Relaxed structures from a DFT study of interstitial H near the interface of monoclinic HfO2(001) on amorphous SiO2

They can include metastable forms and reference structures, such as a clean host or a free molecule. Learned potentials proposed many of the starting structures, and made any amorphous part.

A periodic cell (HHf50O178Si39, charge -1), relaxed in r2SCAN:
268
Lattice="11.4649 0 0 0.1224 11.5557 0 0 0 26.6217" pbc="T T T"
O 0.533 4.067 0.049
O 10.494 1.82 0.1
O 2.876 8.629 0.083
O 7.935 8.82 0.11
O 3.449 11.305 0.081
O 1.166 6.72 0.191
O 6.156 4.151 0.298
O 2.777 2.28 0.507
O 9.646 5.283 0.524
O 0.585 9.298 0.504
O 7.45 0.233 0.626
Hf 5.674 11.389 0.698
O 5.449 7 0.758
Hf 3.538 6.767 0.956
Hf 9.993 9.003 0.976
Hf 0.78 2.218 1.221
Hf 7.762 4.476 1.24
Hf 9.123 0.771 1.403
Hf 4.731 3.18 1.388
Hf 2.407 10.083 1.547
Hf 0.136 5.571 1.582
O 3.611 4.881 1.742
Hf 6.823 7.969 1.68
O 1.191 0.299 1.767
O 8.311 2.671 1.799
O 5.859 9.71 1.886
O 10.631 7.34 1.993
O 5.477 1.43 2.36
O 10.133 10.673 2.394
O 0.917 3.758 2.539
O 7.751 6.149 2.459
O 3.294 8.342 2.56
O 10.816 1.732 2.734
O 8.616 8.655 2.719
O 6.298 4.004 2.819
O 1.688 6.262 2.807
O 3.866 10.955 2.764
O 3.552 2.842 3.23
O 10.336 5.105 3.229
O 8.15 0.547 3.287
O 1.254 9.725 3.269
O 5.895 7.567 3.498
Hf 7.147 2.281 3.692
Hf 2.623 4.606 3.7
Hf 9.498 6.959 3.713
Hf 4.841 9.338 3.75
Hf 0.338 11.546 3.657
Hf 3.978 1.04 4.032
Hf 1.779 7.92 4.133
Hf 8.67 10.286 4.103
Hf 10.864 3.338 4.158
Hf 6.324 5.671 4.179
O 1.942 0.774 4.398
O 6.657 10.022 4.449
O 8.858 3.031 4.493
O 4.327 5.377 4.466
O 11.233 7.549 4.551
O 5.873 1.3 5.032
O 10.555 10.537 5.043
O 1.318 3.621 5.095
O 8.231 5.914 5.113
O 3.655 8.236 5.152
O 11.154 1.453 5.328
O 4.377 10.714 5.341
O 6.606 3.765 5.383
O 2.069 6.063 5.407
O 8.954 8.373 5.365
O 3.602 2.025 5.903
O 1.369 8.952 5.919
O 8.285 11.271 5.932
O 10.504 4.354 5.961
O 5.964 6.565 6.054
Hf 1.595 1.718 6.291
Hf 10.854 8.602 6.347
Hf 6.281 10.944 6.306
Hf 8.483 4.036 6.355
Hf 3.932 6.335 6.383
Hf 9.911 0.4 6.718
Hf 5.324 2.73 6.726
Hf 3.115 9.637 6.75
Hf 0.782 5.041 6.794
Hf 7.71 7.327 6.795
O 2.144 11.429 7.034
O 8.96 2.211 7.113
O 4.371 4.512 7.134
O 6.715 9.1 7.084
O 11.312 6.829 7.209
O 10.89 10.255 7.646
O 6.216 1.026 7.657
O 1.664 3.327 7.708
O 8.586 5.628 7.766
O 4.014 7.934 7.755
O 0.104 1.275 7.93
O 4.786 10.501 7.93
O 7.021 3.608 7.996
O 2.454 5.894 8.037
O 9.358 8.178 8.02
O 8.847 0.071 8.528
O 4.286 2.413 8.542
O 2.022 9.282 8.505
O 11.168 4.688 8.618
O 6.687 7.017 8.683
Hf 7.915 1.856 8.913
Hf 5.68 8.79 8.945
Hf 1.09 11.098 8.885
Hf 3.329 4.187 8.991
Hf 10.23 6.491 9.065
Hf 4.697 0.582 9.309
Hf 0.168 2.869 9.381
Hf 9.398 9.814 9.375
Hf 7.104 5.185 9.456
Hf 2.507 7.539 9.456
O 2.706 0.227 9.672
O 7.406 9.527 9.71
O 9.637 2.454 9.837
O 5.102 4.87 9.86
O 0.537 7.085 9.874
O 11.289 10.079 10.216
O 6.604 0.822 10.255
O 2.03 3.149 10.306
O 8.973 5.363 10.411
O 4.45 7.714 10.366
O 0.439 0.952 10.505
O 7.337 3.272 10.543
O 5.162 10.221 10.503
O 2.848 5.573 10.641
O 9.685 7.894 10.699
O 4.322 1.6 11.083
O 2.131 8.812 11.105
O 8.997 10.913 11.15
O 11.262 3.842 11.267
O 6.715 6.082 11.518
Hf 2.269 1.181 11.565
Hf 9.226 3.582 11.607
Hf 7.083 10.442 11.609
Hf 4.705 5.9 11.655
Hf 0.111 8.217 11.682
Hf 6.133 2.168 11.806
Hf 3.882 9.461 11.884
Hf 10.81 11.467 11.898
Hf 1.56 4.574 12.058
O 7.522 8.72 12.345
O 3.074 11.124 12.338
Hf 8.419 6.996 12.369
O 5.008 3.847 12.503
O 1.456 6.824 12.5
O 11.008 9.739 12.728
O 9.632 1.627 12.758
O 7.221 0.637 12.879
O 2.555 2.88 12.856
O 0.754 0.703 13.037
O 4.029 7.686 12.952
O 7.612 3.04 13.058
O 9.349 4.895 13.106
O 10.479 7.026 13.135
O 5.472 10.473 13.104
O 3.269 5.42 13.313
Si 2.688 6.934 13.55
O 4.799 1.573 13.616
Si 4.01 3.068 13.555
Si 8.266 1.671 13.651
O 0.48 4.766 13.675
Si 10.586 5.561 13.939
Si 5.024 0.013 14.259
O 8.078 6.924 14.348
O 1.457 10.296 14.439
Si 0.507 0.389 14.713
H 11.384 1.752 14.905
O 2.209 7.677 14.894
O 10.611 11.161 15.029
O 3.895 3.506 15.059
O 3.912 11.052 15.108
O 8.201 1.661 15.273
O 6.152 0.209 15.39
Si 1.489 9.058 15.442
O 10.401 5.409 15.541
O 8.857 9.176 15.512
Si 8.204 7.697 15.742
O 11.422 8.718 15.847
Si 10.262 9.863 15.922
O 1.587 0.635 15.974
Si 6.894 1.358 16.231
Si 2.88 11.145 16.345
O 6.006 2.717 16.426
O 6.734 7.824 16.391
Si 4.613 3.56 16.49
O 2.361 9.637 16.716
O 4.79 5.139 16.783
O 9.033 6.963 16.962
Si 10.252 5.912 17.065
O 3.549 2.94 17.52
O 10.174 10.343 17.464
O 3.514 0.26 17.628
O 0.151 6.631 17.561
O 7.204 0.766 17.706
O 4.563 7.698 17.665
Si 6.079 8.297 17.772
Si 4.196 6.134 17.921
O 6.341 9.877 17.873
O 2.613 5.973 18.087
O 10.006 4.744 18.214
Si 3.123 1.646 18.375
O 1.553 1.673 18.727
Si 1.211 6.399 18.747
Si 7.038 11.066 18.72
Si 10.065 10.59 19.034
O 6.659 7.662 19.169
O 4.952 5.648 19.268
O 10.749 0.375 19.433
O 8.474 10.688 19.392
O 1.389 7.734 19.623
O 4.018 1.752 19.711
Si 10.718 4.402 19.662
O 0.652 5.219 19.706
Si 0.397 1.469 19.835
O 11.038 2.85 19.937
O 10.773 9.382 19.868
O 5.951 11.359 19.882
Si 6.139 6.41 20.046
O 7.376 5.424 20.319
Si 0.749 8.936 20.465
O 1.827 10.156 20.451
Si 4.835 0.78 20.692
O 9.803 4.853 20.928
O 1.16 1.019 21.224
O 5.869 1.685 21.537
Si 8.335 5.001 21.55
O 5.48 6.807 21.488
O 3.677 0.01 21.57
Si 2.192 11.262 21.59
O 5.23 4.171 21.986
O 0.556 8.494 22.024
O 7.763 3.584 22.16
Si 6.263 2.984 22.382
Si 5.04 5.679 22.562
O 8.295 6.182 22.689
O 1.712 10.616 23.027
O 3.547 5.809 23.103
Si 0.747 9.33 23.393
O 6.074 2.474 23.919
O 6.002 5.805 23.859
O 10.771 9.794 23.943
Si 7.391 6.587 23.991
O 10.121 0.683 24.326
O 7.103 8.149 24.259
O 11.236 2.966 24.412
O 1.708 4.663 24.358
O 8.273 10.392 24.497
O 3.538 1.418 24.585
Si 3.218 5.162 24.561
O 1.334 8.396 24.58
O 10.708 5.483 24.752
Si 9.803 10.745 24.798
Si 4.814 2.419 24.907
O 4.139 3.876 24.941
Si 0.331 4.341 25.061
Si 11.091 1.59 25.201
O 8.143 6.007 25.31
Si 7.265 9.396 25.299
O 1.127 1.045 25.656
O 3.446 6.214 25.707
O 5.935 10.184 25.721
Si 9.687 6.2 25.775
Si 2.76 1.076 25.971
O 10.137 7.712 25.995
Si 1.377 8.205 26.181
O 5.219 1.815 26.376
O 9.971 10.748 26.416

A periodic cell (HHf50O178Si39, charge -1), relaxed in r2SCAN:
268
Lattice="11.4649 0 0 0.1224 11.5557 0 0 0 26.6217" pbc="T T T"
O 0.508 4.104 0.034
O 10.461 1.869 0.08
O 2.858 8.655 0.08
O 7.913 8.888 0.112
O 3.418 11.33 0.069
O 1.14 6.747 0.181
O 6.101 4.173 0.266
O 2.737 2.307 0.481
O 0.566 9.335 0.484
O 7.425 0.291 0.604
O 9.647 5.309 0.562
Hf 5.649 11.443 0.687
O 5.434 7.026 0.762
Hf 3.52 6.8 0.959
Hf 9.972 9.054 0.964
Hf 0.747 2.265 1.208
Hf 7.709 4.535 1.204
Hf 9.094 0.832 1.388
Hf 4.693 3.211 1.363
Hf 2.388 10.123 1.538
Hf 0.121 5.61 1.581
O 1.167 0.343 1.749
O 3.582 4.911 1.725
Hf 6.804 8.018 1.672
O 8.285 2.739 1.775
O 5.831 9.756 1.864
O 10.621 7.391 1.978
O 5.456 1.476 2.335
O 7.736 6.197 2.444
O 10.108 10.73 2.371
O 0.902 3.801 2.527
O 3.283 8.391 2.554
O 10.791 1.786 2.718
O 8.6 8.709 2.688
O 3.846 11.005 2.75
O 6.273 4.061 2.793
O 1.687 6.312 2.789
O 3.534 2.886 3.215
O 10.337 5.164 3.238
O 1.232 9.772 3.249
O 8.13 0.612 3.266
O 5.891 7.626 3.494
Hf 0.202 0.046 3.637
Hf 7.136 2.349 3.676
Hf 2.611 4.652 3.687
Hf 9.483 7.015 3.691
Hf 4.829 9.393 3.737
Hf 3.967 1.089 4.019
Hf 1.771 7.969 4.12
Hf 8.655 10.343 4.076
Hf 10.848 3.394 4.152
Hf 6.31 5.722 4.166
O 1.929 0.83 4.378
O 4.313 5.432 4.443
O 6.644 10.091 4.422
O 8.844 3.087 4.488
O 11.224 7.598 4.531
O 5.864 1.361 5.012
O 10.541 10.592 5.012
O 1.307 3.677 5.083
O 8.22 5.972 5.103
O 3.651 8.286 5.143
O 11.145 1.511 5.307
O 8.932 8.435 5.301
O 4.369 10.769 5.326
O 6.596 3.827 5.366
O 2.059 6.121 5.388
O 3.596 2.081 5.888
O 1.364 9.019 5.891
O 8.278 11.334 5.911
O 10.496 4.424 5.952
O 5.947 6.613 6.037
Hf 1.588 1.784 6.267
Hf 10.835 8.68 6.295
Hf 6.275 11.004 6.285
Hf 8.47 4.112 6.352
Hf 3.922 6.391 6.37
Hf 9.898 0.471 6.702
Hf 5.319 2.79 6.716
Hf 3.11 9.682 6.735
Hf 0.775 5.112 6.781
Hf 7.696 7.393 6.766
O 2.152 11.488 7
O 8.979 2.298 7.115
O 4.36 4.563 7.11
O 6.695 9.159 7.056
O 11.337 6.922 7.204
O 6.222 1.087 7.638
O 10.891 10.326 7.597
O 1.66 3.395 7.688
O 8.591 5.704 7.77
O 4.013 7.987 7.75
O 0.11 1.348 7.903
O 9.334 8.264 7.89
O 4.783 10.559 7.915
O 7.021 3.682 7.984
O 2.452 5.95 8.013
O 8.853 0.162 8.51
O 4.29 2.467 8.536
O 2.013 9.337 8.483
O 11.164 4.765 8.605
O 6.684 7.088 8.664
Hf 1.116 11.166 8.832
Hf 7.92 1.934 8.899
Hf 5.666 8.848 8.938
Hf 3.33 4.254 8.975
Hf 10.24 6.606 9.017
Hf 4.72 0.627 9.288
Hf 0.184 2.959 9.346
Hf 9.394 9.847 9.306
Hf 7.11 5.283 9.481
Hf 2.507 7.579 9.461
O 2.725 0.276 9.655
O 7.393 9.595 9.685
O 5.105 4.931 9.829
O 9.657 2.468 9.889
O 0.564 7.107 9.911
O 11.274 10.242 10.146
O 6.617 0.884 10.23
O 2.033 3.239 10.285
O 9.01 5.462 10.447
O 4.466 7.764 10.384
O 9.768 8.087 10.423
O 0.506 1.095 10.452
O 7.351 3.343 10.525
O 5.146 10.258 10.511
O 2.848 5.648 10.619
O 4.335 1.63 11.071
O 2.149 8.841 11.084
O 9.002 10.909 11.15
O 11.262 3.897 11.265
Hf 2.315 1.234 11.539
O 6.719 6.094 11.507
Hf 9.224 3.723 11.581
Hf 4.715 5.945 11.625
Hf 11.537 8.352 11.625
Hf 7.094 10.43 11.609
Hf 10.632 0.187 11.678
Hf 6.146 2.221 11.779
Hf 3.86 9.474 11.91
Hf 1.52 4.639 12.059
O 3.022 11.154 12.345
O 7.535 8.725 12.38
O 5.032 3.883 12.468
O 1.364 6.824 12.571
Hf 8.473 7.001 12.613
O 9.6 1.698 12.706
O 11.334 10.132 12.651
O 2.575 2.904 12.806
O 7.214 0.698 12.854
O 10.291 7.561 12.903
O 0.687 0.728 13.043
O 3.945 7.707 12.994
O 7.616 3.129 13.05
O 5.478 10.517 13.075
O 9.579 4.879 13.224
O 3.282 5.388 13.233
Si 4.011 3.138 13.519
O 4.803 1.628 13.598
Si 8.247 1.741 13.619
Si 2.651 6.857 13.571
O 0.66 4.577 13.832
O 1.621 9.539 14.135
Si 0.677 10.972 14.083
Si 5.017 0.064 14.214
Si 10.64 4.336 14.379
O 8.059 6.81 14.524
H 10.399 2.906 14.57
O 10.669 10.807 14.88
O 3.914 3.561 15.036
O 3.885 11.063 15.008
O 2.289 7.239 15.105
O 8.182 1.672 15.243
O 1.324 0.134 15.436
O 6.112 0.228 15.383
Si 1.605 8.659 15.509
O 8.942 8.987 15.78
O 10.46 4.93 15.868
Si 8.272 7.513 15.942
O 11.535 8.556 15.998
Si 10.367 9.702 16.009
Si 2.743 11.063 16.134
Si 6.88 1.367 16.21
O 5.987 2.716 16.437
Si 4.598 3.571 16.482
O 6.813 7.667 16.602
O 2.472 9.51 16.589
O 4.795 5.132 16.834
O 9.119 6.71 17.086
Si 10.314 5.652 17.28
O 3.152 0.321 17.422
O 3.501 2.948 17.483
O 10.373 10.424 17.453
O 7.226 0.761 17.672
O 0.233 6.394 17.681
O 4.58 7.68 17.772
O 6.338 9.882 17.837
Si 6.092 8.293 17.877
Si 4.269 6.1 18.022
Si 3.003 1.659 18.301
O 2.71 5.876 18.311
O 10.029 4.625 18.533
Si 7.084 11.053 18.675
O 1.463 1.811 18.756
Si 1.275 6.283 18.901
Si 10.14 10.603 19.024
O 5.139 5.629 19.305
O 6.667 7.783 19.322
O 8.533 10.651 19.297
O 10.767 0.392 19.513
O 3.98 1.576 19.573
O 1.402 7.692 19.661
O 10.825 9.379 19.848
Si 0.415 1.473 19.945
O 0.723 5.164 19.938
O 6.04 11.346 19.877
Si 10.777 4.363 19.965
Si 6.224 6.47 20.146
O 11.062 2.814 20.272
O 7.509 5.553 20.44
Si 0.78 8.915 20.479
O 1.891 10.108 20.458
Si 4.862 0.749 20.628
O 1.27 0.969 21.246
O 9.877 4.871 21.214
O 5.831 1.77 21.416
O 5.493 6.843 21.556
Si 2.281 11.204 21.601
O 3.885 11.517 21.561
Si 8.364 5.038 21.71
O 5.199 4.221 21.981
O 0.545 8.499 22.034
O 7.722 3.61 22.208
Si 6.212 3.011 22.351
Si 5.013 5.708 22.601
O 8.285 6.184 22.872
O 1.79 10.57 23.034
O 3.51 5.858 23.103
Si 0.762 9.335 23.399
O 5.982 2.447 23.859
O 5.947 5.792 23.925
O 10.802 9.856 23.935
Si 7.316 6.59 24.119
O 10.074 0.726 24.308
O 1.633 4.769 24.339
O 7.025 8.156 24.323
O 11.231 2.992 24.392
O 8.274 10.378 24.458
O 3.471 1.42 24.561
Si 3.162 5.201 24.554
O 1.317 8.383 24.579
O 10.603 5.481 24.759
Si 9.791 10.776 24.778
Si 4.739 2.428 24.87
O 4.056 3.882 24.887
Si 0.277 4.381 25.052
Si 11.057 1.621 25.184
Si 7.241 9.443 25.302
O 8.05 6.031 25.468
O 1.08 1.049 25.64
O 3.432 6.225 25.715
O 5.921 10.256 25.698
Si 9.639 6.224 25.817
Si 2.709 1.09 25.958
O 10.089 7.74 25.987
Si 1.36 8.23 26.182
O 5.166 1.844 26.34
O 9.95 10.789 26.393

A periodic cell (HHf50O178Si39, charge -1), relaxed in r2SCAN:
268
Lattice="11.4649 0 0 0.1224 11.5557 0 0 0 26.6217" pbc="T T T"
O 0.539 4.081 0.041
O 10.495 1.835 0.092
O 2.877 8.643 0.094
O 7.938 8.839 0.111
O 3.452 11.319 0.082
O 1.159 6.735 0.194
O 6.15 4.166 0.291
O 2.773 2.295 0.498
O 9.657 5.296 0.529
O 0.585 9.316 0.512
O 7.452 0.254 0.607
Hf 5.678 11.406 0.693
O 5.441 7.02 0.76
Hf 3.532 6.782 0.974
Hf 9.992 9.022 0.983
Hf 0.778 2.234 1.219
Hf 7.757 4.495 1.233
Hf 9.119 0.792 1.4
Hf 4.729 3.194 1.388
Hf 0.132 5.584 1.583
Hf 2.406 10.102 1.555
O 3.609 4.892 1.743
Hf 6.816 7.989 1.681
O 1.193 0.319 1.768
O 8.308 2.691 1.792
O 5.856 9.736 1.887
O 10.629 7.359 1.995
O 5.471 1.442 2.353
O 7.743 6.168 2.449
O 10.126 10.692 2.388
O 0.909 3.775 2.533
O 3.289 8.361 2.566
O 10.808 1.746 2.727
O 8.61 8.672 2.722
O 6.293 4.019 2.811
O 1.69 6.279 2.799
O 3.857 10.97 2.776
O 3.542 2.854 3.225
O 10.324 5.121 3.219
O 8.135 0.561 3.274
O 1.24 9.741 3.263
O 5.887 7.587 3.494
Hf 0.207 0.008 3.656
Hf 7.137 2.297 3.69
Hf 2.616 4.621 3.699
Hf 9.491 6.976 3.715
Hf 4.836 9.358 3.758
Hf 3.967 1.057 4.038
Hf 1.771 7.939 4.132
Hf 8.659 10.307 4.104
Hf 10.851 3.356 4.15
Hf 6.314 5.689 4.174
O 1.931 0.783 4.405
O 8.847 3.038 4.492
O 4.317 5.394 4.461
O 6.65 10.035 4.458
O 11.225 7.557 4.557
O 5.861 1.323 5.029
O 10.544 10.559 5.039
O 1.303 3.642 5.083
O 8.216 5.936 5.102
O 3.645 8.258 5.152
O 11.144 1.474 5.327
O 6.595 3.786 5.376
O 2.062 6.088 5.394
O 8.948 8.394 5.37
O 4.373 10.734 5.353
O 3.586 2.047 5.9
O 10.482 4.399 5.924
O 1.357 8.984 5.907
O 8.273 11.304 5.922
O 5.949 6.592 6.042
Hf 1.581 1.735 6.294
Hf 8.469 4.058 6.349
Hf 6.273 10.963 6.317
Hf 3.918 6.359 6.38
Hf 10.846 8.621 6.351
Hf 9.902 0.415 6.72
Hf 5.311 2.749 6.725
Hf 0.757 5.067 6.771
Hf 7.69 7.351 6.794
Hf 3.1 9.657 6.754
O 8.965 2.239 7.123
O 4.356 4.533 7.124
O 6.706 9.13 7.104
O 2.143 11.455 7.053
O 11.317 6.866 7.228
O 10.872 10.271 7.642
O 6.205 1.047 7.653
O 1.634 3.359 7.686
O 8.551 5.652 7.752
O 3.997 7.957 7.75
O 0.092 1.287 7.934
O 6.999 3.621 7.981
O 2.431 5.919 8.024
O 9.342 8.18 8.03
O 4.769 10.521 7.951
O 8.813 0.071 8.514
O 4.27 2.428 8.54
O 11.106 4.692 8.536
O 1.992 9.29 8.492
O 6.641 7.039 8.663
Hf 7.896 1.865 8.898
Hf 1.086 11.114 8.904
Hf 3.302 4.215 8.976
Hf 5.639 8.807 8.96
Hf 10.224 6.503 9.081
Hf 4.658 0.606 9.33
Hf 0.146 2.909 9.36
Hf 7.055 5.216 9.432
Hf 9.369 9.814 9.369
Hf 2.465 7.551 9.46
O 2.69 0.242 9.711
O 7.374 9.517 9.737
O 5.06 4.889 9.843
O 9.634 2.421 9.855
O 0.508 7.113 9.915
O 6.59 0.824 10.248
O 2.044 3.103 10.237
O 11.249 10.093 10.207
O 8.903 5.406 10.385
O 4.396 7.705 10.365
O 0.419 0.949 10.511
O 7.331 3.29 10.511
O 5.119 10.217 10.543
O 2.768 5.543 10.652
O 9.652 7.909 10.72
O 4.324 1.62 11.117
O 11.177 4.111 11.075
O 2.103 8.867 11.071
O 8.964 10.937 11.133
Hf 9.222 3.653 11.539
O 6.671 6.134 11.484
Hf 2.236 1.29 11.61
Hf 4.644 5.927 11.623
Hf 7.055 10.445 11.617
Hf 0.1 8.263 11.723
Hf 6.155 2.179 11.784
Hf 10.749 11.527 11.837
Hf 3.801 9.515 11.929
H 0.844 2.569 12.15
Hf 1.532 4.315 12.077
Hf 8.371 7.009 12.361
O 7.529 8.757 12.406
O 3.02 11.185 12.411
O 5.103 3.9 12.481
O 10.982 9.826 12.737
O 9.674 1.666 12.774
O 1.409 7.132 12.767
O 7.261 0.642 12.876
O 2.75 2.835 12.99
O 7.624 3.057 13.034
O 4.023 7.725 12.998
O 9.337 4.902 13.088
O 5.475 10.521 13.116
O 0.669 0.57 13.191
O 3.227 5.416 13.229
O 10.41 7.061 13.163
Si 8.286 1.704 13.624
Si 4.191 3.138 13.602
O 0.464 4.795 13.627
Si 2.725 6.914 13.622
O 4.962 1.639 13.692
Si 10.568 5.58 13.91
Si 5.104 0.058 14.279
O 1.643 9.776 14.309
O 7.996 6.85 14.353
Si 0.835 11.217 14.503
O 4.149 3.701 15.069
O 10.804 10.947 15.12
O 3.963 11.12 15.121
O 2.436 7.376 15.167
O 8.255 1.671 15.256
O 6.218 0.19 15.439
O 10.412 5.367 15.521
O 9.004 8.997 15.502
Si 1.677 8.749 15.578
Si 8.201 7.592 15.748
O 1.512 0.373 15.753
O 0.124 8.575 15.989
Si 10.371 9.664 16.012
Si 6.979 1.351 16.249
Si 2.918 11.12 16.333
O 6.763 7.857 16.426
O 6.091 2.698 16.52
Si 4.735 3.598 16.549
O 2.499 9.587 16.717
O 4.926 5.139 16.976
O 8.986 6.819 16.979
Si 10.237 5.803 17.061
O 3.565 2.943 17.446
O 10.163 10.166 17.523
O 3.404 0.302 17.628
O 0.125 6.524 17.588
O 7.33 0.745 17.71
O 4.582 7.715 17.705
Si 6.099 8.314 17.805
O 6.355 9.898 17.902
Si 4.209 6.161 18.012
O 2.621 5.963 18.097
O 10.005 4.626 18.204
Si 3.092 1.713 18.363
O 1.515 1.782 18.685
Si 7.082 11.079 18.734
Si 1.199 6.317 18.765
Si 10.076 10.531 19.073
O 6.672 7.693 19.21
O 10.797 0.325 19.342
O 4.878 5.756 19.427
O 8.494 10.674 19.442
O 1.338 7.659 19.64
O 3.989 1.785 19.693
Si 10.699 4.337 19.672
O 0.662 5.11 19.703
Si 0.388 1.45 19.805
O 5.972 11.434 19.853
O 10.97 2.782 19.991
O 10.772 9.359 19.956
Si 6.143 6.471 20.124
O 7.365 5.451 20.34
O 1.855 10.08 20.443
Si 0.757 8.876 20.502
Si 4.827 0.817 20.67
O 9.792 4.856 20.917
O 1.18 0.966 21.157
O 5.827 1.734 21.531
O 3.809 11.552 21.521
Si 8.33 5.008 21.56
O 5.551 6.879 21.589
Si 2.209 11.218 21.557
O 5.239 4.225 22.003
O 0.588 8.447 22.059
O 7.761 3.584 22.153
Si 6.251 3.017 22.388
Si 5.058 5.721 22.614
O 8.299 6.173 22.713
O 1.728 10.604 23.003
O 3.556 5.856 23.124
Si 0.761 9.327 23.405
O 6.067 2.492 23.917
O 6.011 5.802 23.918
O 10.783 9.809 23.93
Si 7.398 6.593 24.018
O 10.126 0.694 24.318
O 1.7 4.689 24.34
O 7.113 8.158 24.262
O 11.243 2.977 24.405
O 8.282 10.398 24.488
O 3.537 1.427 24.581
Si 3.209 5.184 24.569
O 1.347 8.411 24.597
O 10.703 5.494 24.75
Si 9.811 10.755 24.793
Si 4.806 2.435 24.907
O 4.125 3.889 24.926
Si 0.331 4.355 25.057
Si 11.094 1.602 25.196
O 8.149 6.022 25.338
Si 7.272 9.411 25.299
O 1.127 1.048 25.646
O 3.436 6.22 25.726
O 5.941 10.199 25.713
Si 9.697 6.217 25.785
Si 2.758 1.086 25.97
O 10.142 7.731 25.993
Si 1.377 8.22 26.197
O 5.215 1.833 26.372
O 9.978 10.759 26.408
